Relaxed surfaces of Cu2GeTe2Se (Imm2)

Miller indices refer to the conventional cell with roughly a = 4.3 Å, b = 12.5 Å, c = 5.8 Å. A slab's termination, or an adsorbate's site, needn't be the most stable one. Unless it was free, the lattice is the bulk crystal's, which may come from another functional.

A (010) slab (4 Cu, 2 Ge, 2 Se and 4 Te atoms), relaxed in RPBE:
12
Lattice="4.3293 0 0 0 5.8572 0 0 0 24.9686" pbc="T T F"
Te 0 4.396 7.075
Cu 2.165 3.265 7.848
Ge 0 5.83 9.272
Se 2.165 1.412 9.35
Cu 2.165 2.861 11.334
Te 0 4.295 11.49
Te 2.165 1.366 13.479
Cu 0 5.79 13.635
Se 0 4.341 15.618
Ge 2.165 2.901 15.697
Cu 0 0.336 17.121
Te 2.165 1.468 17.894

A (010) slab with H added as an adsorbate (8 Cu, 4 Ge, 1 H, 4 Se and 8 Te atoms), relaxed in RPBE with the first 12 atoms held:
25
Lattice="4.3293 5.8572 0 -4.3293 5.8572 0 0 0 24.9686" pbc="T T F"
Te 0 4.396 5.825
Te 0 10.254 5.825
Cu -2.165 3.265 6.598
Cu 2.165 3.265 6.598
Ge 0 5.83 8.022
Ge 0 11.687 8.022
Se -2.165 7.27 8.1
Se 2.165 7.27 8.1
Cu -2.165 8.719 10.084
Cu 2.165 8.719 10.084
Te 0 4.295 10.24
Te 0 10.152 10.24
Te -2.171 7.199 12.228
Cu 0.023 5.837 12.347
Te 2.168 7.264 12.28
Cu -0.022 11.655 12.395
Se -0.006 4.293 14.284
Ge 2.147 2.976 14.353
Se -0.045 10.234 14.416
Ge 2.101 8.823 14.503
Cu 0.669 5.902 15.802
Cu -0.114 0.332 15.938
H -0.939 6.542 16.277
Te -2.381 7.469 16.724
Te 2.216 7.507 16.859

A (010) slab with H added as an adsorbate (8 Cu, 4 Ge, 1 H, 4 Se and 8 Te atoms), relaxed in RPBE with the first 12 atoms held:
25
Lattice="4.3293 5.8572 0 -4.3293 5.8572 0 0 0 24.9686" pbc="T T F"
Te 0 4.396 5.825
Te 0 10.254 5.825
Cu -2.165 3.265 6.598
Cu 2.165 3.265 6.598
Ge 0 5.83 8.022
Ge 0 11.687 8.022
Se -2.165 7.27 8.1
Se 2.165 7.27 8.1
Cu -2.165 8.719 10.084
Cu 2.165 8.719 10.084
Te 0 4.295 10.24
Te 0 10.152 10.24
Te -2.165 7.216 12.211
Te 2.165 7.245 12.273
Cu 0.007 5.801 12.39
Cu -0.007 11.658 12.39
Ge 2.165 3.027 14.313
Se -0.061 4.361 14.396
Se 0.061 10.218 14.396
Ge -2.165 2.936 14.48
Cu -0.197 0.279 15.945
Cu 0.197 6.136 15.945
Te -2.165 7.053 16.44
Te 2.165 7.461 16.794
H -2.165 8.296 17.59

A (010) slab with H added as an adsorbate (8 Cu, 4 Ge, 1 H, 4 Se and 8 Te atoms), relaxed in RPBE with the first 12 atoms held:
25
Lattice="4.3293 5.8572 0 -4.3293 5.8572 0 0 0 24.9686" pbc="T T F"
Te 0 4.396 5.825
Te 0 10.254 5.825
Cu -2.165 3.265 6.598
Cu 2.165 3.265 6.598
Ge 0 5.83 8.022
Ge 0 11.687 8.022
Se -2.165 7.27 8.1
Se 2.165 7.27 8.1
Cu -2.165 8.719 10.084
Cu 2.165 8.719 10.084
Te 0 4.295 10.24
Te 0 10.152 10.24
Te 2.147 7.221 12.191
Te -2.186 7.262 12.269
Cu -0.026 5.814 12.369
Cu -0.029 11.592 12.391
H 0.062 1.503 14.45
Se 0.177 4.483 14.44
Se 0.02 10.198 14.396
Ge -1.278 2.38 14.519
Ge -2.013 8.877 14.467
Cu 0.024 0.315 15.951
Cu 0.068 6.299 16.013
Te -2.141 7.405 16.674
Te 2.2 7.431 16.863

A (010) slab with O2H added as an adsorbate (8 Cu, 4 Ge, 1 H, 2 O, 4 Se and 8 Te atoms), relaxed in RPBE with the first 12 atoms held:
27
Lattice="4.3293 5.8572 0 -4.3293 5.8572 0 0 0 24.9686" pbc="T T F"
Te 0 4.396 5.825
Te 0 10.254 5.825
Cu -2.165 3.265 6.598
Cu 2.165 3.265 6.598
Ge 0 5.83 8.022
Ge 0 11.687 8.022
Se -2.165 7.27 8.1
Se 2.165 7.27 8.1
Cu -2.165 8.719 10.084
Cu 2.165 8.719 10.084
Te 0 4.295 10.24
Te 0 10.152 10.24
Te 2.183 7.202 12.22
Cu -0.063 5.904 12.273
Te -2.179 7.342 12.349
Cu -4.264 5.815 12.357
Se -0.041 4.276 14.113
Ge -2.121 2.919 14.393
Se 0.107 10.207 14.374
Ge -2.083 8.772 14.921
Cu 0.217 0.312 15.946
Cu 0.474 5.757 16.007
O 1.638 4.112 16.464
Te 2.415 7.455 16.624
Te -1.768 6.81 16.754
O 2.591 4.221 17.586
H -1.764 9.148 17.923

A (010) slab with O2H added as an adsorbate (8 Cu, 4 Ge, 1 H, 2 O, 4 Se and 8 Te atoms), relaxed in RPBE with the first 12 atoms held:
27
Lattice="4.3293 5.8572 0 -4.3293 5.8572 0 0 0 24.9686" pbc="T T F"
Te 0 4.396 5.825
Te 0 10.254 5.825
Cu -2.165 3.265 6.598
Cu 2.165 3.265 6.598
Ge 0 5.83 8.022
Ge 0 11.687 8.022
Se -2.165 7.27 8.1
Se 2.165 7.27 8.1
Cu -2.165 8.719 10.084
Cu 2.165 8.719 10.084
Te 0 4.295 10.24
Te 0 10.152 10.24
Te -2.167 7.227 12.23
Te 2.161 7.227 12.232
Cu -0.003 5.784 12.4
Cu -0.003 11.641 12.389
Se -0.006 4.366 14.403
Ge -2.145 8.772 14.432
Ge 2.14 8.773 14.434
Se -0.004 10.258 14.411
Cu -0.001 6.237 15.913
Cu 4.313 5.851 16.518
Te -2.203 7.329 16.622
Te 2.173 7.361 16.641
O -0.171 10.349 17.855
O -0.353 10.834 19.2
H -0.587 10 19.655

A (010) slab (8 Cu, 4 Ge, 4 Se and 8 Te atoms), relaxed in RPBE with the first 12 atoms held:
24
Lattice="4.3293 5.8572 0 -4.3293 5.8572 0 0 0 24.9686" pbc="T T F"
Te 0 4.396 5.825
Te 0 10.254 5.825
Cu -2.165 3.265 6.598
Cu 2.165 3.265 6.598
Ge 0 5.83 8.022
Ge 0 11.687 8.022
Se -2.165 7.27 8.1
Se 2.165 7.27 8.1
Cu -2.165 8.719 10.084
Cu 2.165 8.719 10.084
Te 0 4.295 10.24
Te 0 10.152 10.24
Te -2.152 7.22 12.234
Te 2.177 7.22 12.231
Cu 0.012 5.795 12.384
Cu 0.012 11.652 12.384
Se 0.003 4.329 14.365
Se 0.001 10.188 14.365
Ge -2.158 8.744 14.457
Ge 2.169 8.746 14.452
Cu 0.009 0.321 15.872
Cu 0.008 6.174 15.871
Te 2.171 7.314 16.65
Te -2.156 7.312 16.653

A (101) slab (6 Cu, 3 Ge, 3 Se and 6 Te atoms), relaxed in RPBE with the first 9 atoms held:
18
Lattice="7.2836 0 0 -3.6418 6.3586 0 0 0 22.1515" pbc="T T F"
Ge 7.2 0 5.527
Cu 3.383 2.05 6.48
Cu -0.259 4.309 6.48
Se 2.214 0 6.799
Te 5.897 2.06 6.775
Te 2.255 4.299 6.775
Ge 2.194 0 9.362
Cu 5.779 2.024 9.404
Cu 2.137 4.335 9.404
Se 4.635 0 10.183
Te 0.944 2.195 10.296
Te 4.585 4.164 10.296
Ge 4.618 0 12.814
Cu 0.871 2.019 12.907
Cu 4.513 4.339 12.907
Se 6.923 0 13.573
Te 3.349 2.146 13.737
Te -0.293 4.213 13.737

A (101) slab with H added as an adsorbate (6 Cu, 3 Ge, 1 H, 3 Se and 6 Te atoms), relaxed in RPBE with the first 9 atoms held:
19
Lattice="7.2836 0 0 -3.6418 6.3586 0 0 0 22.1515" pbc="T T F"
Ge 7.2 0 5.527
Cu 3.383 2.05 6.48
Cu -0.259 4.309 6.48
Se 2.214 0 6.799
Te 5.897 2.06 6.775
Te 2.255 4.299 6.775
Ge 2.194 0 9.362
Cu 5.779 2.024 9.404
Cu 2.137 4.335 9.404
Se 4.655 0 10.202
Te 0.959 2.187 10.293
Te 4.601 4.171 10.293
Ge 4.497 0 12.792
Cu 1.044 2.18 12.892
Cu 4.686 4.178 12.892
Se 7.04 0 13.362
Te 3.438 2.137 13.89
Te -0.204 4.221 13.89
H 6.74 0 14.821

A (101) slab with H added as an adsorbate (6 Cu, 3 Ge, 1 H, 3 Se and 6 Te atoms), relaxed in RPBE with the first 9 atoms held:
19
Lattice="7.2836 0 0 -3.6418 6.3586 0 0 0 22.1515" pbc="T T F"
Te 3.342 2.154 5.907
Te -0.3 4.205 5.907
Se 6.923 0 6.051
Cu 0.868 2.016 6.745
Cu 4.51 4.343 6.745
Ge 4.617 0 6.807
Se 4.65 0 9.413
Te 0.938 2.175 9.362
Te 4.58 4.184 9.362
Ge 2.208 0 10.209
Cu 5.776 2.044 10.264
Cu 2.134 4.315 10.264
Te 5.808 2.13 12.916
Te 2.166 4.229 12.916
Se 2.21 0 13.024
Cu 3.329 2.043 13.394
Cu -0.313 4.316 13.394
Ge 7.12 0 13.764
H 7.211 0 15.326

A (101) slab with H added as an adsorbate (6 Cu, 3 Ge, 1 H, 3 Se and 6 Te atoms), relaxed in RPBE with the first 9 atoms held:
19
Lattice="7.2836 0 0 -3.6418 6.3586 0 0 0 22.1515" pbc="T T F"
Ge 7.2 0 5.527
Cu 3.383 2.05 6.48
Cu -0.259 4.309 6.48
Se 2.214 0 6.799
Te 5.897 2.06 6.775
Te 2.255 4.299 6.775
Ge 2.194 0 9.362
Cu 5.779 2.024 9.404
Cu 2.137 4.335 9.404
Se 1.012 6.353 10.208
Te 0.962 2.187 10.283
Te 4.586 4.167 10.266
Cu 4.99 3.741 12.734
Ge 0.867 6.355 12.806
Cu 0.935 2.108 12.876
H 3.766 5.386 12.999
Se 6.821 0.227 13.732
Te 3.365 2.1 13.842
Te -0.136 4.216 13.965

A (101) slab with O2H added as an adsorbate (6 Cu, 3 Ge, 1 H, 2 O, 3 Se and 6 Te atoms), relaxed in RPBE with the first 9 atoms held:
21
Lattice="7.2836 0 0 -3.6418 6.3586 0 0 0 22.1515" pbc="T T F"
Ge 7.2 0 5.527
Cu 3.383 2.05 6.48
Cu -0.259 4.309 6.48
Se 2.214 0 6.799
Te 5.897 2.06 6.775
Te 2.255 4.299 6.775
Ge 2.194 0 9.362
Cu 5.779 2.024 9.404
Cu 2.137 4.335 9.404
Se 4.65 0.012 10.178
Te 0.942 2.187 10.288
Te 4.607 4.164 10.331
Ge 4.605 0.111 12.769
Cu 0.914 1.955 12.891
Cu 4.352 4.352 12.932
Te -0.377 4.179 13.524
Se 6.849 0.024 13.661
Te 3.311 2.128 13.87
O -0.087 4.558 15.561
H 1.72 4.943 16.03
O 1.203 4.109 16.064

A (010) slab (6 Cu, 3 Ge, 3 Se and 6 Te atoms), relaxed in r2SCAN+rVV10:
18
Lattice="4.2212 0 0 0 5.6644 0 0 0 30.8496" pbc="T T F"
Te 0 4.269 7.045
Cu 2.111 3.18 7.858
Ge 0 5.639 9.204
Se 2.111 1.36 9.294
Cu 2.111 2.792 11.201
Te 0 4.17 11.373
Te 2.111 1.36 13.314
Cu 0 5.636 13.452
Ge 2.111 2.891 15.425
Se 0 4.292 15.425
Cu 0 5.636 17.398
Te 2.111 1.36 17.536
Te 0 4.17 19.477
Cu 2.111 2.792 19.649
Se 2.111 1.36 21.556
Ge 0 5.639 21.645
Cu 2.111 3.18 22.992
Te 0 4.269 23.805

A (101) slab (10 Cu, 5 Ge, 5 Se and 10 Te atoms), relaxed in r2SCAN+rVV10 with the first 12 atoms held:
30
Lattice="7.0643 0 0 -3.5321 6.1802 0 0 0 28.7061" pbc="T T F"
Ge 2.079 0 11.422
Cu 5.552 1.963 11.378
Cu 2.02 4.217 11.378
Te 5.404 2.115 13.899
Te 1.872 4.066 13.899
Se 1.939 0 13.95
Ge 6.621 0 14.807
Cu 3.03 1.963 14.763
Cu -0.502 4.217 14.763
Se 6.481 0 17.335
Te 2.881 2.115 17.284
Te -0.651 4.066 17.284
Te 3.174 2.096 7.152
Te -0.358 4.084 7.152
Se 6.66 0 7.334
Cu 0.777 1.962 7.988
Cu 4.309 4.218 7.988
Ge 4.405 0 8.051
Te 0.855 2.129 10.529
Te 4.387 4.051 10.529
Se 4.438 0 10.605
Ge 4.098 0 18.115
Cu 0.498 1.96 18.2
Cu 4.03 4.221 18.2
Se 4.116 0 20.583
Te 0.636 1.99 20.751
Te 4.168 4.19 20.751
Cu 5.246 1.986 20.932
Cu 1.714 4.194 20.932
Ge 1.955 0 21.952

A (100) slab (10 Cu, 5 Ge, 5 Se and 10 Te atoms), relaxed in r2SCAN+rVV10:
30
Lattice="5.6644 0 0 0 12.3604 0 0 0 22.7023" pbc="T T F"
Te 4.225 1.991 6.988
Te 4.225 10.369 6.988
Ge 0.287 0 7.102
Se 4.193 6.18 7.314
Cu 5.236 4.139 7.707
Cu 5.236 8.221 7.707
Cu 2.972 1.917 9.184
Cu 2.972 10.443 9.184
Se 1.541 0 9.316
Te 1.484 3.991 9.288
Ge 2.916 6.18 9.286
Te 1.484 8.37 9.288
Ge 0.149 0 11.351
Te 4.29 2.096 11.351
Cu 0.048 4.189 11.351
Se 4.401 6.18 11.351
Cu 0.048 8.171 11.351
Te 4.29 10.265 11.351
Se 1.541 0 13.386
Te 1.484 3.991 13.414
Ge 2.916 6.18 13.417
Te 1.484 8.37 13.414
Cu 2.972 1.917 13.519
Cu 2.972 10.443 13.519
Cu 5.236 4.139 14.995
Cu 5.236 8.221 14.995
Se 4.193 6.18 15.388
Ge 0.287 0 15.6
Te 4.225 1.991 15.714
Te 4.225 10.369 15.714

A (112) slab (10 Cu, 5 Ge, 5 Se and 10 Te atoms), relaxed in r2SCAN+rVV10 with the first 10 atoms held:
30
Lattice="7.1183 0 0 -2.3615 8.985 0 0 0 25.1356" pbc="T T F"
Ge 6.087 0.895 11.074
Se 2.543 7.641 11.06
Te -1.012 5.808 11.751
Cu 0.297 7.972 11.803
Te 2.66 3.864 12.541
Cu 3.706 6.167 12.537
Se 6.156 1.959 13.37
Ge 0.22 4.198 13.385
Te 2.601 0.126 14.061
Cu 3.91 2.291 14.113
Te 1.391 8.137 6.969
Te 4.949 6.277 7.756
Cu -0.725 8.202 8.335
Cu 3.374 1.045 8.527
Se 1.461 4.527 8.71
Ge 2.573 6.615 8.728
Te 5.054 2.65 9.439
Cu -0.776 4.92 9.377
Cu 2.601 2.994 10.128
Te 1.469 0.687 10.333
Te 3.91 7.261 14.814
Cu 0.249 0.598 14.956
Se 0.34 5.226 15.705
Ge 1.486 7.524 15.707
Cu 5.159 5.424 15.896
Te 3.823 3.407 16.419
Cu 1.323 3.291 16.614
Te 0.414 1.162 17.455
Ge 5.019 1.524 17.74
Se 1.408 8.516 17.904

A (141) slab (10 Cu, 5 Ge, 5 Se and 10 Te atoms), relaxed in r2SCAN+rVV10 with the first 12 atoms held:
30
Lattice="7.0643 0 0 1.5125 9.1662 0 0 0 25.5618" pbc="T T F"
Cu 2.523 7.99 10.724
Se 5.974 4.767 11.008
Ge 3.592 4.134 11.586
Te 6.916 0.879 11.694
Cu 4.543 0.343 12.388
Te 2.374 6.23 12.535
Cu 7.065 5.49 13.006
Se 3.452 2.267 13.29
Ge 1.069 1.634 13.868
Te 5.906 7.545 13.976
Cu 3.533 7.01 14.67
Te 6.916 3.73 14.818
Te 5.023 5.377 7.295
Te 5.929 2.665 7.652
Cu 2.825 5.519 8.468
Se 1.376 7.29 8.722
Cu 4.185 1.662 9.071
Ge 6.237 6.583 9.316
Te 2.285 3.292 9.514
Cu 6.845 2.79 10.016
Te 4.938 8.707 10.168
Cu 4.58 2.826 15.325
Se 2.25 8.947 15.398
Ge 6.955 8.3 16.246
Te 3.529 4.953 16.297
Cu 1.066 5.03 16.53
Cu 4.262 8.709 16.497
Te 4.412 1.242 17.287
Se 7.022 6.535 17.894
Ge 4.524 6.772 17.87
